Relaxed structures from a DFT study of a free-standing 1.41 nm thick (110) film of CuAl2 (I4/mcm); 13 atomic layers, both faces Al-terminated and cut 1.35 Å above the next Al layer

They can include metastable forms, forms that only their symmetry keeps from distorting, and reference structures, such as a clean host or a free molecule. Many lattices were held, and may come from another functional.

A film (14 Al and 6 Cu atoms), relaxed in PBEsol:
20
Lattice="4.7938 0 0 2.3969 4.2391 0 0 0 27.7" pbc="T T F"
Al 2.397 0.754 7.504
Al 2.397 3.485 7.504
Al 4.794 2.12 8.754
Cu 1.198 0 9.647
Cu 3.595 0 9.647
Al 2.397 2.12 10.366
Al 4.794 0.779 11.745
Al 4.794 3.46 11.745
Al 2.397 2.12 13.078
Cu 1.198 0 13.85
Cu 3.595 0 13.85
Al 4.794 2.12 14.622
Al 2.397 0.779 15.955
Al 2.397 3.46 15.955
Al 4.794 2.12 17.334
Cu 1.198 0 18.053
Cu 3.595 0 18.053
Al 2.397 2.12 18.946
Al 4.794 0.754 20.196
Al 4.794 3.485 20.196

A film (14 Al and 6 Cu atoms), relaxed in r2SCAN:
20
Lattice="4.7938 0 0 2.3969 4.2391 0 0 0 27.7" pbc="T T F"
Al 2.397 0.759 7.53
Al 2.397 3.48 7.53
Al 4.794 2.12 8.794
Cu 1.198 0 9.66
Cu 3.595 0 9.66
Al 2.397 2.12 10.362
Al 4.794 0.778 11.754
Al 4.794 3.461 11.754
Al 2.397 2.12 13.085
Cu 1.198 0 13.85
Cu 3.595 0 13.85
Al 4.794 2.12 14.615
Al 2.397 0.778 15.946
Al 2.397 3.461 15.946
Al 4.794 2.12 17.338
Cu 1.198 0 18.04
Cu 3.595 0 18.04
Al 2.397 2.12 18.906
Al 4.794 0.759 20.17
Al 4.794 3.48 20.17
